Relaxed structures from a DFT study of Pt on N's site in free-standing monolayer h-BN

They can include metastable forms and reference structures, such as a clean host or a free molecule. Learned potentials proposed many of the starting structures, and made any amorphous part.

A slab (B81N80Pt, charge -1), relaxed in rev-vdW-DF2:
162
Lattice="22.5838 0 0 -11.2919 19.5581 0 0 0 16" pbc="T T F"
B 7.524 -0.001 7.013
B 10.036 0 6.976
B 12.548 0 6.974
B 15.06 -0.001 7.007
N 7.525 1.448 7.022
N 10.036 1.448 6.983
N 12.548 1.448 6.981
N 15.059 1.448 7.017
B 8.777 2.171 7.002
B 11.292 2.172 6.982
B 13.807 2.171 7
N 8.78 3.621 7.005
N 11.292 3.621 6.985
N 13.804 3.621 7.002
B 7.52 4.342 7.028
B 10.035 4.344 6.992
B 12.549 4.344 6.991
B 15.064 4.342 7.026
N 7.525 5.794 7.017
N 10.036 5.794 6.99
N 12.548 5.794 6.989
N 15.059 5.794 7.016
B 6.266 6.515 7.029
B 8.779 6.517 6.998
B 11.292 6.518 6.986
B 13.805 6.517 6.997
B 16.318 6.515 7.029
N -3.761 7.966 7.029
N -1.254 7.969 7.046
N 1.254 7.969 7.046
N 3.761 7.966 7.028
N 6.271 7.967 7.006
N 8.781 7.968 6.989
N 11.292 7.968 6.983
N 13.803 7.968 6.989
N 16.313 7.967 7.007
B -5.014 8.689 7.008
B -2.506 8.69 7.022
B 0 8.69 7.029
B 2.506 8.69 7.02
B 5.014 8.689 7.006
B 7.525 8.692 6.992
B 10.036 8.693 6.984
B 12.548 8.693 6.985
B 15.059 8.692 6.993
N -5.017 10.141 6.989
N -2.509 10.142 6.992
N 0 10.142 6.994
N 2.509 10.142 6.99
N 5.018 10.141 6.986
N 7.527 10.142 6.983
N 10.037 10.143 6.985
N 12.547 10.143 6.986
N 15.057 10.142 6.986
B -6.272 10.867 6.986
B -3.763 10.865 6.984
B -1.254 10.865 6.983
B 1.254 10.865 6.982
B 3.763 10.865 6.98
B 6.272 10.867 6.982
B 8.782 10.869 6.987
B 11.292 10.87 6.992
B 13.802 10.869 6.989
N -6.273 12.316 6.984
N -3.764 12.315 6.972
N -1.254 12.315 6.966
N 1.255 12.315 6.964
N 3.764 12.315 6.968
N 6.273 12.316 6.979
N 8.783 12.318 6.996
N 11.292 12.318 7.008
N 13.801 12.318 6.999
B -7.529 13.045 6.999
B -5.019 13.041 6.979
B -2.509 13.039 6.966
B 0 13.039 6.96
B 2.509 13.039 6.962
B 5.019 13.041 6.974
B 7.529 13.045 6.995
B 10.038 13.048 7.017
B 12.546 13.048 7.019
N -7.529 14.491 7.017
N -5.018 14.488 6.984
N -2.509 14.488 6.962
N 0 14.488 6.953
N 2.509 14.488 6.958
N 5.018 14.488 6.977
N 7.529 14.491 7.012
B -6.275 15.216 7.011
B -3.765 15.213 6.976
B -1.255 15.212 6.957
B 1.255 15.212 6.955
B 3.765 15.213 6.97
B 6.275 15.216 7.004
N -6.272 16.661 7.034
N -3.763 16.661 6.984
N -1.254 16.661 6.959
N 1.255 16.661 6.957
N 3.763 16.661 6.978
N 6.272 16.661 7.027
B -5.021 17.387 7.018
B -2.511 17.386 6.975
B 0 17.385 6.959
B 2.511 17.386 6.97
B 5.021 17.387 7.011
N -5.018 18.833 7.035
N -2.509 18.834 6.983
N 0 18.834 6.965
N 2.51 18.834 6.979
N 5.019 18.833 7.029
B 5.012 0 7.096
B 17.572 0 7.09
N 5.012 1.447 7.108
N 17.572 1.447 7.103
B 6.261 2.169 7.064
B 16.323 2.169 7.06
N 6.268 3.62 7.065
N 16.316 3.62 7.061
B 5.005 4.338 7.104
B 17.579 4.338 7.101
N -2.504 5.791 7.114
N 2.504 5.791 7.114
N 5.014 5.792 7.067
N 17.57 5.792 7.066
B -3.754 6.511 7.069
B -1.251 6.514 7.105
B 1.251 6.514 7.105
B 3.754 6.511 7.069
N 10.038 14.493 7.052
N 12.546 14.493 7.054
B -8.785 15.225 7.056
B 8.785 15.225 7.052
B 11.292 15.228 7.091
N -8.784 16.668 7.101
N 8.784 16.668 7.097
B -7.531 17.391 7.093
B 7.531 17.391 7.087
N -7.526 18.833 7.14
N 7.526 18.833 7.134
B 3.742 2.164 7.198
B 18.842 2.164 7.194
N 3.758 3.619 7.18
N 18.826 3.619 7.177
B -2.49 4.332 7.2
B 2.491 4.332 7.201
N 0 5.798 7.15
N 11.292 16.668 7.167
B -10.04 17.409 7.19
B 10.04 17.409 7.187
B 2.505 0.002 7.262
B 20.078 0.002 7.258
N 2.504 1.443 7.315
N 20.08 1.443 7.312
N -1.247 3.62 7.318
N 1.247 3.62 7.319
B 0 4.342 7.269
N -10.035 18.841 7.31
N 10.035 18.841 7.309
B 0 0.027 7.571
B -1.231 2.159 7.575
B 1.231 2.159 7.576
Pt -0.001 1.445 9.047
